Relaxed structures: I4/mmm In(101) on F-43m ZnSe(110)

12 cells of In(101) on 5 of ZnSe(110), with [010] along [1-11]; the film is strained by −0.1% and −1.5% in the plane and +1.5% along its normal. The learned potential PET-MAD placed the film on the substrate, for up to three pairs of terminations. DFT then relaxed up to 6 Å on each side of the interface, with the rest of the substrate held and the rest of the film rigid, and the same atoms of each slab alone.

The strained slab of I4/mmm In(101) alone (In60), relaxed in r2SCAN+rVV10:
60
Lattice="-7.9828 5.6447 0 -3.9914 -11.2894 0 0 0 24" pbc="T T F"
In -5.244 -7.862 6.633
In -7.904 -5.98 6.633
In -4.911 -4.569 6.633
In -10.566 -4.098 6.633
In -1.917 -3.158 6.633
In -7.572 -2.687 6.633
In -4.578 -1.276 6.633
In -10.233 -0.806 6.633
In -1.585 0.135 6.633
In -7.239 0.605 6.633
In -4.246 2.017 6.633
In -6.907 3.898 6.633
In -6.308 -9.314 9.358
In -3.314 -7.903 9.358
In -8.968 -7.432 9.358
In -5.975 -6.021 9.358
In -11.629 -5.551 9.358
In -2.981 -4.61 9.358
In -8.636 -4.14 9.358
In -5.642 -2.728 9.358
In -2.649 -1.317 9.358
In -8.303 -0.847 9.358
In -5.31 0.564 9.358
In -7.971 2.446 9.358
In -4.415 -9.502 11.981
In -7.076 -7.621 11.981
In -4.082 -6.209 11.981
In -9.737 -5.739 11.981
In -6.743 -4.328 11.981
In -3.75 -2.917 11.981
In -9.404 -2.446 11.981
In -0.756 -1.505 11.981
In -6.411 -1.035 11.981
In -3.417 0.376 11.981
In -9.072 0.847 11.981
In -6.078 2.258 11.981
In -5.174 -7.763 14.656
In -7.835 -5.881 14.656
In -4.841 -4.47 14.656
In -10.496 -4 14.656
In -1.848 -3.059 14.656
In -7.503 -2.588 14.656
In -4.509 -1.177 14.656
In -10.163 -0.707 14.656
In -1.515 0.234 14.656
In -7.17 0.704 14.656
In -4.176 2.115 14.656
In -6.837 3.997 14.656
In -6.264 -9.3 17.383
In -3.27 -7.889 17.383
In -8.925 -7.418 17.383
In -5.931 -6.007 17.383
In -11.586 -5.537 17.383
In -2.938 -4.596 17.383
In -8.592 -4.125 17.383
In -5.599 -2.714 17.383
In -2.605 -1.303 17.383
In -8.26 -0.833 17.383
In -5.266 0.578 17.383
In -7.927 2.46 17.383
